Relaxed structures: PbSn on amorphous HfO2

The learned potential PET-MAD made the oxide and the electrode by melting and quenching. DFT then relaxed the atoms toward forces of 0.1 eV/Å.

A periodic stack of oxide and electrode (Hf42O84Pb21Sn21), relaxed in r2SCAN:
168
Lattice="10.5 0 0 0 10.5 0 0 0 27.4981" pbc="T T T"
Hf 3.877 5.594 0.005
O 8.859 2.962 0.087
Hf 5.394 0.018 0.268
O 1.212 2.052 0.767
O 6.961 9.073 0.77
Hf 6.894 6.932 0.896
O 0.116 7.626 1.05
O 5.523 5.559 1.414
O 9.006 0.649 1.503
O 3.359 4.155 1.504
O 0.58 4.539 1.482
O 3.126 6.737 1.561
O 4.574 9.346 1.706
O 1.821 9.759 1.651
Hf 10.319 9.529 1.862
O 5.975 1.003 2.034
O 8.495 6.313 2.15
Hf 1.903 3.09 2.389
Hf 10.452 6.13 2.456
Hf 3.052 8.54 2.67
O 6.475 7.537 2.838
Hf 6.754 9.532 2.857
Hf 4.249 5.329 2.957
O 8.811 8.761 3.066
Hf 9.045 1.778 3.264
O 2.91 1.585 3.35
O 1.15 7.497 3.468
O 10.484 0.163 3.587
Hf 4.904 1.602 3.615
O 0.298 2.871 3.62
O 5.215 3.656 3.655
O 2.495 4.551 3.93
O 7.956 3.28 4.036
O 4.088 7.088 4.021
O 7.781 0.48 4.059
Hf 8.038 6.998 4.169
O 5.184 10.154 4.173
O 9.621 5.529 4.268
O 2.426 9.485 4.505
Hf 1.405 0.856 4.943
O 7.208 8.745 5.014
O 6.496 5.941 5.1
Hf 9.092 9.898 5.328
Hf 6.383 3.824 5.422
Hf 9.629 3.785 5.438
O 9.67 7.902 5.424
Hf 1.233 8.05 5.402
O 9.807 1.644 5.454
O 5.71 1.826 5.534
O 2.39 2.296 5.926
Hf 2.493 4.268 5.897
Hf 4.627 6.833 5.921
Hf 6.047 10.143 6.025
O 4.504 4.718 6.23
O 2.567 6.694 6.193
O 0.583 9.909 6.157
O 0.644 4.452 6.494
O 8.01 3.883 6.58
O 5.011 8.598 6.693
O 7.873 10.409 6.833
Pb 8.3 1.721 8.43
Pb 4.242 0.954 8.67
Pb 5.612 6.301 9.247
Pb 8.638 7.447 9.508
Pb 10.32 10.19 9.931
Sn 6.3 3.422 10.148
Sn 2.815 9.187 10.248
Sn 6.531 9.796 10.302
Pb 1.787 2.191 10.634
Pb 1.159 6.582 10.58
Sn 9.744 4.106 10.759
Pb 3.507 4.729 11.356
Sn 4.838 1.382 11.688
Sn 8.365 1.49 11.723
Sn 4.817 7.651 11.818
Sn 7.365 5.698 11.876
Pb 9.126 8.437 12.472
Pb 1.518 10.322 12.792
Sn 0.113 4.905 13.518
Sn 6.245 9.283 13.989
Pb 5.507 4.135 14.296
Sn 8.868 0.793 14.668
Pb 4.144 1.159 14.751
Pb 3.372 8.323 14.996
Pb 2.626 5.222 15.127
Sn 8.477 3.704 15.208
Pb 1.145 2.201 15.27
Sn 9.268 6.847 15.257
Sn 6.294 6.754 15.66
Sn 0.468 9.192 15.877
Sn 6.593 1.128 16.537
Sn 3.11 10.344 17.723
Sn 5.661 9.048 17.919
Sn 9.436 4.201 18.005
Pb 3.21 3.06 18.114
Pb 1.506 5.718 18.1
Pb 6.41 3.683 18.202
Pb 8.805 9.982 18.185
Sn 0.526 1.779 18.383
Pb 7.834 6.819 18.519
Pb 4.71 6.304 18.766
Sn 1.008 8.678 18.75
O 5.854 1.598 20.21
O 8.484 10.369 20.675
O 5.852 9.007 21.047
Hf 4.377 2.529 21.138
O 0.273 5.148 21.091
O 7.802 6.63 21.196
Hf 1.246 3.443 21.318
O 3.132 4.24 21.288
O 5.036 6.477 21.282
Hf 6.666 0.234 21.394
Hf 10.236 10.473 21.553
O 2.627 1.754 21.707
O 10.358 1.977 21.806
O 1.647 9.792 22.004
O 5.504 3.846 22.233
Hf 9.368 5.99 22.171
Hf 6.4 7.589 22.282
O 9.994 8.297 22.301
O 4.884 0.813 22.612
Hf 4.123 5.446 22.662
O 7.413 1.498 22.881
O 8.796 4.097 22.858
Hf 3.045 0.33 23.123
O 2.369 6.286 23.11
Hf 1.412 8.053 23.087
O 7.128 9.438 23.338
Hf 7.008 3.368 23.401
O 1.13 3.506 23.379
O 9.817 0.228 23.51
O 8.08 6.965 23.787
O 3.211 8.911 23.768
Hf 9.966 2.341 23.897
O 0.04 6.253 23.904
O 5.101 6.967 23.875
Hf 9.037 8.815 24.25
O 3.568 4.249 24.308
Hf 6.712 0.53 24.697
Hf 1.58 5.056 24.709
O 0.636 8.728 24.742
O 5.662 2.374 24.814
O 2.669 1.182 24.911
O 7.178 4.637 24.94
O 8.192 2.224 25.084
O 10.07 4.036 25.237
Hf 8.898 5.841 25.393
Hf 4.201 8.079 25.401
O 8.257 10.121 25.604
Hf 3.863 2.78 25.676
O 5.313 9.818 25.715
O 0.201 1.663 25.934
O 2.726 6.605 25.936
O 9.243 7.727 26.016
O 2.238 3.895 26.415
O 0.371 5.796 26.516
O 2.566 9.107 26.548
Hf 7.057 3.513 26.591
Hf 0.791 7.832 26.644
Hf 1.863 0.484 26.898
O 6.821 1.31 26.942
O 5.066 3.952 26.861
O 5.209 7.079 26.895
Hf 8.981 0.938 26.964
O 7.81 5.468 27.143
Hf 0.272 3.63 27.16
O 3.774 1.232 27.266
O 0.021 9.929 27.269

A periodic stack of oxide and electrode (Hf42O84Pb21Sn21), relaxed in r2SCAN:
168
Lattice="10.5 0 0 0 10.5 0 0 0 27.1946" pbc="T T T"
Hf 5.979 3.096 0.029
O 7.137 8.604 0
O 9.722 7.809 0.243
Hf 7.928 0.028 0.314
O 5.035 1.147 0.325
Hf 3.099 7.24 0.67
O 1.504 5.521 0.841
O 7.571 1.876 0.907
O 4.221 9.064 1.034
O 4.308 3.389 1.359
O 9.681 10.152 1.404
O 2.632 1.058 1.543
O 9.926 3.103 1.696
O 7.321 6.669 1.74
Hf 5.88 8.206 1.722
Hf 0.602 1.221 1.839
O 6.584 3.991 1.927
O 1.779 8.058 1.872
O 4.524 6.535 1.976
O 6.958 9.928 2.108
Hf 4.407 1.499 2.224
Hf 10.409 8.251 2.27
Hf 0.648 4.661 2.514
O 9.826 6.249 2.592
Hf 8.034 2.814 2.695
Hf 4.71 4.718 2.817
O 1.267 2.727 3.227
O 2.664 5.019 3.309
O 0.939 10.463 3.418
O 9.138 1.265 3.62
O 4.099 0.098 3.67
O 6.507 1.567 3.693
Hf 7.925 6.389 3.703
O 8.878 8.426 3.72
O 6.322 7.98 3.844
O 4.145 2.827 3.892
O 8.601 4.346 3.965
Hf 7.741 10.237 4.013
O 0.925 7.899 4.193
O 6.027 5.257 4.317
O 0.719 4.88 4.742
Hf 2.515 9.701 4.685
Hf 2.369 3.309 4.82
O 3.49 7.846 4.76
Hf 0.09 0.953 5.162
Hf 2.128 6.352 5.19
Hf 5.014 1.161 5.291
O 2.274 1.389 5.331
O 8.91 6.54 5.513
O 6.434 10.147 5.519
Hf 10.125 8.244 5.646
Hf 5.269 8.359 5.561
O 9.114 10.105 5.621
Hf 9.332 4.465 5.903
O 3.35 4.872 5.886
O 10.296 2.711 5.999
O 1.022 9.797 6.049
O 4.021 9.966 6.147
Hf 5.612 4.754 6.299
O 5.137 2.756 6.383
O 7.522 4.327 6.59
O 0.986 7.062 6.606
O 5.553 6.813 6.656
Pb 0.104 5.433 8.815
Pb 0.441 10.316 9.224
Pb 3.422 9.499 9.327
Pb 7.775 0.279 9.479
Sn 5.514 4.488 9.472
Sn 1.906 2.524 9.669
Sn 4.859 1.617 9.816
Sn 8.652 3.223 9.832
Sn 2.825 6.095 10.074
Pb 5.746 7.678 10.338
Pb 9.043 7.728 10.564
Sn 7.446 5.245 11.643
Sn 1.512 8.265 11.623
Sn 0.488 4.321 11.719
Pb 9.895 1.219 11.855
Pb 3.917 3.814 12.072
Pb 2.85 0.541 12.25
Pb 6.396 10.199 12.327
Sn 4.161 7.479 13.291
Sn 9.954 7.434 13.905
Pb 7.049 2.092 14.576
Sn 6.518 5.094 14.573
Pb 9.242 10.319 14.73
Sn 4.619 0.003 14.949
Pb 1.033 1.907 14.944
Pb 6.811 8.192 14.941
Sn 1.826 9.076 14.934
Pb 9.69 4.456 14.972
Pb 2.113 5.87 14.972
Pb 3.887 3.326 15.32
Sn 6.757 1.233 17.562
Sn 7.26 4.181 17.712
Sn 4.7 9.191 17.729
Sn 2.402 7.255 17.752
Sn 8.679 9.691 17.781
Pb 9.947 2.381 17.877
Pb 1.249 10.204 17.907
Sn 9.967 5.697 17.978
Pb 7.009 7.223 18.026
Pb 3.723 1.584 18.123
Sn 4.375 4.961 18.086
Sn 1.822 4.279 19.425
O 9.044 1.731 20.644
Hf 7.047 1.494 20.726
Hf 8.386 5.006 20.658
O 6.664 10.076 20.671
O 1.778 2.677 20.82
O 4.908 1.983 20.947
O 4.657 7.602 20.978
O 7.093 3.646 21.052
O 4.625 4.817 21.1
O 1.942 5.579 21.175
O 7.672 6.559 21.533
O 1.216 0.29 21.567
O 10.043 4.324 21.596
Hf 0.06 2.137 21.842
Hf 5.462 9.116 21.846
Hf 3.142 1.38 21.853
Hf 3.685 6.273 22.011
O 10.042 7.704 22.119
O 3.878 10.116 22.308
Hf 5.461 3.605 22.369
Hf 0.57 5.931 22.66
O 6.928 1.661 22.756
Hf 0.373 9.453 22.795
O 2.062 7.57 22.877
O 9.711 0.605 23.129
O 4.093 2.386 23.301
Hf 8.304 7.417 23.277
O 1.527 2.181 23.441
O 6.762 8.88 23.38
O 4.066 4.897 23.588
O 9.253 5.673 23.722
O 6.589 4.676 23.81
O 4.622 7.348 23.943
O 1.51 4.926 24.086
Hf 8.002 1.109 24.349
O 9.447 2.737 24.394
O 9.385 8.816 24.367
O 1.367 9.857 24.488
Hf 2.953 3.395 24.627
Hf 2.777 8.035 24.731
Hf 8.235 4.279 24.935
O 7.285 6.97 25.099
Hf 0.654 1.58 25.228
Hf 5.231 5.656 25.197
O 0.754 7.262 25.166
Hf 5.982 8.708 25.346
O 4.163 9.52 25.342
O 7.178 2.575 25.524
O 2.828 1.546 25.562
O 6.897 10.481 25.632
O 9.386 0.429 25.938
O 4.529 3.862 25.908
O 2.991 6.276 25.938
O 1.179 3.376 25.999
Hf 0.102 9.056 26.048
Hf 0.921 5.422 26.073
O 9.395 5.265 26.386
O 6.851 4.915 26.526
O 2.163 8.724 26.637
O 5.22 7.161 26.672
Hf 3.195 0.114 26.873
O 1.05 0.46 27.008
Hf 8.005 6.649 27.055

A periodic stack of oxide and electrode (Hf42O84Pb21Sn21), relaxed in r2SCAN:
168
Lattice="10.5 0 0 0 10.5 0 0 0 27.2123" pbc="T T T"
O 1.01 0.777 0.111
Hf 5.206 3.87 0.126
Hf 1.474 3.952 0.232
O 6.442 0.619 0.279
Hf 2.473 9.93 0.615
Hf 6.048 9.225 0.915
O 7.083 4.918 1.055
O 8.332 2.125 1.188
O 0.002 3.231 1.324
O 9.515 6.003 1.326
Hf 9.996 0.73 1.413
O 1.837 5.736 1.354
O 7.219 7.553 1.393
O 4.103 0.168 1.465
O 4.518 5.675 1.518
O 5.267 2.688 1.717
O 2.775 3.377 1.758
O 2.488 8.292 1.895
Hf 8.812 4.12 2.097
Hf 0.501 7.259 2.133
O 10.144 9.139 2.053
Hf 6.679 1.385 2.248
O 1.623 0.581 2.422
O 7.394 10.002 2.407
O 5.129 8.309 2.55
Hf 6.139 6.454 2.612
Hf 3.574 1.736 2.737
Hf 3.062 5.011 3.097
O 9.579 0.776 3.474
O 7.624 2.639 3.559
O 7.195 5.028 3.617
O 1.898 6.77 3.718
O 5.216 0.854 3.763
O 9.793 4.661 3.753
Hf 3.585 8.185 3.793
Hf 8.692 9.162 3.792
O 9.958 7.356 3.897
O 4.415 3.535 4.04
O 4.51 6.291 4.103
O 7.479 7.568 4.074
Hf 0.964 0.447 4.382
O 2.564 1.666 4.504
O 1.924 4.21 4.529
O 2.176 9.326 4.649
Hf 8.54 5.998 4.915
Hf 8.482 1.78 5.161
Hf 6.255 3.974 5.21
O 7.611 10.412 5.152
O 10.26 9.42 5.264
O 4.924 8.727 5.432
O 10.486 1.978 5.521
Hf 0.965 7.681 5.451
Hf 5.543 0.252 5.644
Hf 0.266 4.035 5.653
O 8.544 3.882 5.791
Hf 3.261 3.057 5.91
O 6.594 2.144 5.975
O 6.73 5.867 5.991
O 10.335 6.044 6.085
O 2.837 7.13 6.094
Hf 4.782 6.718 6.279
O 4.598 4.573 6.371
O 4.157 1.37 6.519
O 1.683 3.587 7.004
Pb 8.338 8.232 8.262
Pb 9.039 0.896 8.682
Pb 2.277 5.827 8.997
Pb 0.849 8.84 8.963
Pb 5.747 10.197 8.996
Pb 1.696 1.773 9.246
Pb 7.801 5.05 9.238
Sn 5.214 6.904 9.31
Sn 4.054 3.487 10.365
Pb 6.941 2.286 10.647
Sn 9.298 6.868 11.074
Sn 7.93 9.486 11.245
Sn 1.059 4.102 11.386
Sn 2.129 10.238 11.526
Sn 10.017 1.235 11.717
Sn 1.729 7.287 11.657
Sn 4.929 8.765 11.675
Pb 6.096 5.612 11.925
Sn 3.695 3.171 13.327
Pb 8.057 3.316 13.591
Sn 8.878 6.43 14.264
Pb 5.834 1.066 14.38
Pb 0.792 4.25 14.516
Pb 1.942 0.997 14.589
Sn 5.896 7.349 14.607
Sn 8.263 9.343 14.598
Pb 1.489 7.51 14.818
Sn 9.51 1.369 15.236
Sn 3.803 5.326 15.3
Sn 3.912 9.397 15.407
Sn 6.442 3.303 16.733
Sn 8.393 5.556 17.099
Sn 9.863 8.403 17.321
Sn 1.809 2.68 17.442
Pb 4.65 1.001 17.671
Pb 0.956 5.745 17.713
Pb 7.769 0.14 17.784
Pb 6.609 7.835 17.782
Pb 9.28 2.742 18.131
Pb 3.543 7.466 18.174
Pb 1.825 10.064 18.174
Sn 4.113 4.305 18.257
O 4.5 4.25 20.7
O 1.262 6.524 20.734
O 4.383 7.859 20.82
O 1.152 9.934 20.756
O 1.626 2.855 21.07
O 9.701 4.455 21.117
O 6.914 6.16 21.103
O 6.838 2.552 21.298
O 4.12 0.82 21.612
Hf 1.117 4.692 21.571
Hf 7.851 4.394 21.708
Hf 4.772 6.036 21.68
Hf 0.889 8.158 21.718
O 9.408 8.226 21.741
Hf 1.013 1.126 21.798
Hf 4.851 2.701 21.978
O 6.72 9.752 21.966
Hf 4.579 9.408 22.141
O 9.597 1.106 22.219
Hf 7.572 7.836 22.2
Hf 7.633 1.18 22.721
O 3.031 5.53 22.66
O 2.606 8.898 22.762
O 5.877 4.606 22.971
O 5.471 7.443 23.068
O 8.435 5.77 23.311
O 8.089 3.145 23.43
O 1.858 1.147 23.588
O 5.729 1.648 23.604
O 3.628 3.12 23.65
O 0.791 4.569 23.562
O 0.711 7.432 23.738
O 7.605 8.246 24.128
O 4.679 9.686 24.266
Hf 2.675 4.719 24.496
O 7.911 0.441 24.637
Hf 7.179 4.555 24.571
Hf 4 1.355 24.705
Hf 10.145 5.929 24.671
Hf 2.104 8.689 24.709
O 0.238 9.799 24.834
Hf 5.581 7.976 25.034
O 3.426 7.033 25.08
Hf 0.794 1.257 25.345
Hf 8.863 9.241 25.398
O 1.904 2.94 25.729
O 9.672 2.237 25.797
O 8.77 4.996 25.837
O 6.279 6.071 25.766
O 2.728 10.458 25.76
O 1.192 5.461 25.972
O 9.5 7.423 26.025
O 6.738 3.285 26.091
Hf 7.867 1.608 26.308
O 4.448 2.281 26.319
O 7.048 8.574 26.429
O 3.598 4.835 26.474
O 1.746 8.208 26.765
O 4.542 8.309 27.017
Hf 7.98 6.495 27.056
O 8.996 10.411 27.065
Hf 3.166 6.785 27.188

A periodic stack of oxide and electrode (Hf42O84Pb21Sn21), relaxed in r2SCAN:
168
Lattice="10.5 0 0 0 10.5 0 0 0 27.1253" pbc="T T T"
O 9.754 0.407 0.061
O 9.23 8.391 0.091
Hf 5.714 4.586 0.225
O 4.957 0.62 0.311
Hf 3.327 7.277 0.297
Hf 3.355 2.145 0.498
Hf 7.514 7.298 0.72
O 1.421 1.507 0.758
O 9.24 6.067 1.057
O 7.406 10.373 1.088
O 9.178 2.964 1.154
O 1.561 6.628 1.337
O 3.318 9.053 1.432
O 4.123 5.813 1.573
Hf 7.3 1.966 1.651
O 5.423 3.054 1.679
O 5.755 7.914 1.704
O 6.884 5.505 1.834
O 0.863 9.63 1.798
Hf 5.237 9.925 1.885
O 2.902 3.579 1.991
Hf 9.367 9.718 2.009
O 3.524 1.092 2.423
Hf 9.018 4.621 2.377
O 8.236 8.091 2.553
Hf 2.168 5.383 2.78
O 0.422 4.124 2.928
O 8.863 0.861 2.969
O 6.067 0.99 3.074
O 7.697 3.273 3.135
Hf 5.424 6.142 3.149
Hf 2.324 10.128 3.153
Hf 4.298 2.857 3.436
O 4.459 9.613 3.797
O 1.212 1.052 4.126
O 3.558 6.438 4.053
O 9.889 9.191 4.119
O 5.63 4.389 4.236
O 8.639 5.543 4.229
O 1.007 6.155 4.417
Hf 0.911 2.955 4.516
O 2.751 3.985 4.462
Hf 8.002 7.95 4.509
O 6.05 7.38 4.623
O 2.233 8.945 4.899
Hf 9.061 0.647 5
O 9.483 2.689 5.003
O 7.489 9.777 5.007
Hf 5.693 0.446 5.107
O 4.363 1.861 5.129
Hf 7.47 3.642 5.124
Hf 4.191 8.223 5.389
O 7.247 1.722 5.664
Hf 0.427 8.617 5.804
Hf 2.408 5.621 5.901
Hf 9.871 5.584 5.958
O 9.155 7.513 6.052
O 0.839 4.173 6.203
O 4.983 9.644 6.427
O 10.196 10.299 6.47
O 8.261 4.627 6.644
O 3.641 6.929 6.736
O 0.932 6.81 6.823
Sn 3.452 3.999 8.527
Pb 7.307 5.928 9.201
Pb 2.893 7.136 9.461
Sn 2.073 1.419 9.566
Sn 4.215 9.823 9.634
Pb 9.493 0.262 9.698
Pb 5.53 2.127 9.793
Sn 7.065 8.949 9.785
Pb 10.147 7.051 10.02
Pb 8.527 3.139 10.085
Sn 0.85 4.212 10.081
Sn 4.796 5.199 10.894
Pb 1.196 9.424 11.623
Sn 6.884 0.346 12.309
Pb 7.324 6.906 12.322
Sn 1.724 2.347 12.504
Pb 4.254 8.293 12.522
Sn 4.96 2.583 12.928
Sn 9.354 1.71 13.076
Pb 10.243 5.71 13.063
Pb 2.865 5.275 13.36
Sn 7.593 3.961 13.665
Pb 9.217 8.98 14.031
Sn 1.772 8.197 14.507
Pb 3.049 0.507 14.583
Pb 6.085 9.453 15.012
Pb 5.418 6.361 15.166
Sn 8.953 5.932 15.955
Pb 0.188 3.1 16.302
Pb 3.303 3.784 16.274
Sn 6.802 3.587 17.11
Pb 8.532 0.957 17.249
Sn 9.999 8.742 17.239
Sn 3.551 8.456 17.313
Sn 1.69 0.269 17.475
Pb 1.419 6.259 17.498
Sn 6.092 9.769 18.057
Sn 4.811 5.775 18.19
Sn 7.505 7.162 18.251
Sn 4.759 1.877 18.632
Pb 9.153 4.515 18.855
Pb 1.72 2.893 19.026
O 9.012 1.308 19.711
O 0.268 8.904 20.143
Hf 0.032 0.254 20.558
O 5.633 2.162 20.728
Hf 7.58 1.742 21.114
O 1.862 6.051 21.12
O 7.934 3.691 21.199
O 4.066 8.195 21.173
Hf 0.178 7.251 21.309
O 5.928 5.79 21.438
O 3.507 4.19 21.594
Hf 4.05 6.267 21.576
O 8.601 7.526 21.57
O 6.463 10.097 21.622
O 3.444 0.86 21.819
O 9.009 0.051 21.88
Hf 1.488 4.227 22.082
Hf 7.773 5.541 22.119
O 10.018 5.436 22.209
Hf 4.554 9.732 22.255
O 0.881 0.744 22.356
Hf 4.498 2.616 22.382
Hf 7.695 8.948 22.75
O 0.856 8.078 22.866
O 7.771 1.815 23.142
O 0.063 3.102 23.139
Hf 9.743 1.181 23.573
O 2.727 2.886 23.586
O 3.907 6.615 23.616
O 7.151 7.042 23.558
Hf 2.399 0.813 23.8
O 5.493 3.576 23.827
O 1.651 5.237 23.799
O 2.996 9.352 23.756
O 4.59 0.983 23.914
O 5.757 9.067 23.883
O 8.035 4.554 23.956
Hf 9.985 4.765 24.317
Hf 2.024 7.497 24.323
O 8.778 9.807 24.291
Hf 7.093 2.808 24.799
O 10.324 6.731 24.872
O 0.676 0.679 25.021
Hf 5.734 7.155 24.984
O 9.195 2.404 25.247
Hf 3.121 4.407 25.17
O 6.769 0.827 25.521
Hf 4.935 10.296 25.505
O 4.221 8.337 25.938
O 2.982 0.535 25.96
O 2.183 6.099 26.045
O 4.548 5.759 26.064
O 1.503 8.364 26.238
Hf 8.161 10.022 26.179
O 1.951 3.264 26.274
O 4.432 3.294 26.345
O 10.306 4.621 26.326
O 6.738 8.596 26.261
O 6.921 6.047 26.372
Hf 10.482 2.618 26.82
O 7.059 3.197 26.841
Hf 0.17 6.648 26.829
Hf 1.242 10.265 26.867

A periodic stack of oxide and electrode (Hf42O84Pb21Sn21), relaxed in r2SCAN:
168
Lattice="10.5 0 0 0 10.5 0 0 0 27.4957" pbc="T T T"
Hf 5.931 4.11 0.041
Hf 1.129 1.412 0.163
Hf 10.471 8.775 0.402
O 9.785 2.348 0.597
Hf 7.86 1.436 0.738
O 7.848 5.481 0.656
O 1.653 10.084 0.924
O 5.885 2.252 1.022
O 0.13 4.836 1.008
O 9.335 10.241 1.279
O 1.508 7.783 1.451
O 2.45 5.463 1.707
O 4.136 9.435 1.823
O 6.873 10.376 1.796
O 6.878 7.53 1.875
O 9.624 7.584 1.871
O 1.387 2.429 1.979
O 5.708 4.799 1.993
O 7.942 3.096 2.204
Hf 9.949 3.298 2.513
Hf 0.817 6.2 2.542
Hf 8.234 8.959 2.595
Hf 7.462 5.654 2.718
Hf 2.364 9.127 2.766
Hf 5.73 2.975 2.945
O 4.152 1.424 2.974
Hf 5.407 10.332 3.209
O 9.444 5.178 3.335
O 1.556 0.245 3.619
Hf 2.444 2.272 3.637
O 1.228 4.115 3.909
O 1.455 7.668 4.042
O 6.513 1.493 4.11
O 9.521 2.074 4.052
O 4.09 3.569 4.154
O 6.805 9.266 4.171
O 9.398 9.473 4.181
O 6.909 4.231 4.35
O 7.853 6.94 4.291
O 3.99 9.168 4.3
Hf 10.49 0.502 4.966
O 1.442 2.01 5.449
Hf 7.748 2.494 5.424
O 4.995 6.231 5.514
Hf 8.851 5.863 5.62
Hf 7.939 9.18 5.835
Hf 0.99 3.963 5.884
Hf 4.709 4.333 5.855
O 0.384 5.904 5.883
Hf 4.579 8.079 5.879
Hf 0.998 7.88 6.02
O 8.495 0.641 6.093
O 9.289 3.827 6.053
O 9.262 7.728 6.402
O 0.639 9.778 6.362
O 2.848 4.261 6.541
O 6.12 3.001 6.554
O 2.822 7.899 6.73
O 6.192 8.84 6.738
Pb 7.377 5.507 8.412
Pb 2.126 0.57 8.461
Pb 5.325 1.895 8.727
Pb 7.798 0.144 9.652
Pb 3.573 4.163 9.928
Sn 2.107 6.764 9.877
Pb 4.438 9.487 9.941
Sn 10.228 1.79 10.037
Pb 10.071 4.951 10.094
Sn 8.605 7.692 10.172
Sn 5.32 6.623 10.343
Sn 0.516 9.212 10.323
Pb 7.018 3.54 10.758
Pb 2.785 1.408 11.422
Pb 5.998 0.647 12.465
Pb 2.73 6.65 13.047
Sn 8.188 8.766 13.022
Pb 9.756 1.059 13.088
Sn 9.112 4.754 13.146
Sn 6.49 6.266 13.219
Sn 1.526 9.456 13.267
Pb 1.541 3.706 13.361
Sn 4.745 3.857 13.718
Pb 4.882 8.724 14.142
Sn 10.24 7.213 14.382
Sn 7.476 2.659 14.476
Pb 3.32 1.082 14.64
Sn 0.352 2.55 15.988
Sn 4.082 5.449 16.158
Sn 7.747 0.645 16.956
Pb 0.743 10.132 17.044
Sn 8.875 8.337 17.119
Sn 5.447 9.334 17.131
Pb 8.494 4.27 17.219
Sn 6.542 6.569 17.338
Sn 0.387 6.205 17.473
Sn 2.873 7.815 17.45
Pb 5.6 3.014 17.561
Sn 2.24 3.801 17.858
Pb 3.359 0.882 17.953
Pb 9.848 1.936 18.877
Pb 4.352 5.849 19.4
O 0.445 6.145 20.382
O 7.016 5.514 20.936
O 5.044 7.524 21.193
O 8.857 8.346 21.193
O 10.315 0.15 21.315
O 9.369 3.697 21.269
O 7.437 1.533 21.441
O 2.065 2.431 21.352
Hf 0.633 4.527 21.547
Hf 7.073 7.443 21.534
O 1.911 8.748 21.489
Hf 1.742 0.424 21.556
O 5.274 2.953 21.629
Hf 7.428 3.664 21.551
Hf 0.195 7.664 21.638
O 3.846 10.372 21.634
O 6.642 9.614 21.87
Hf 5.53 0.923 22.224
O 2.62 5.153 22.156
Hf 8.534 10.475 22.31
Hf 3.829 8.448 22.357
Hf 3.475 3.358 22.503
O 0.269 6.043 22.944
O 7.817 6.774 23.248
O 1.523 0.442 23.543
O 0.993 3.598 23.453
O 7.37 3.922 23.518
O 10.396 8.56 23.519
O 4.013 1.744 23.634
O 9.169 1.413 23.681
O 4.946 6.325 23.83
O 6.553 0.95 23.914
O 2.575 7.612 23.912
O 4.805 9.1 24.041
O 8.159 9.499 24.159
Hf 1.885 5.524 24.25
O 3.305 4.063 24.448
Hf 0.405 2.042 24.517
Hf 6.627 5.602 24.491
Hf 8.939 7.797 24.837
Hf 1.346 9.246 24.784
Hf 7.653 2.343 24.994
O 6.74 7.731 25.245
Hf 6.407 9.842 25.237
O 9.498 3.143 25.399
Hf 4.327 7.473 25.416
O 5.778 3.329 25.479
Hf 3.928 2.42 25.648
O 8.385 5.896 25.7
O 0.634 5.206 25.915
O 0.525 0.303 25.993
O 4.945 0.6 26.017
O 0.268 8.048 25.991
O 2.928 6.187 26.089
O 2.904 8.989 26.081
O 1.609 2.784 26.172
O 7.605 0.736 26.352
O 5.68 5.902 26.458
O 7.699 3.251 26.942
Hf 9.396 4.543 26.856
O 8.539 8.42 26.897
O 5.382 8.662 26.938
O 3.924 3.852 27.243
Hf 7.016 7.246 27.348
O 3.14 1.405 27.405
Hf 2.185 4.832 27.363
Hf 3.864 10.07 27.408
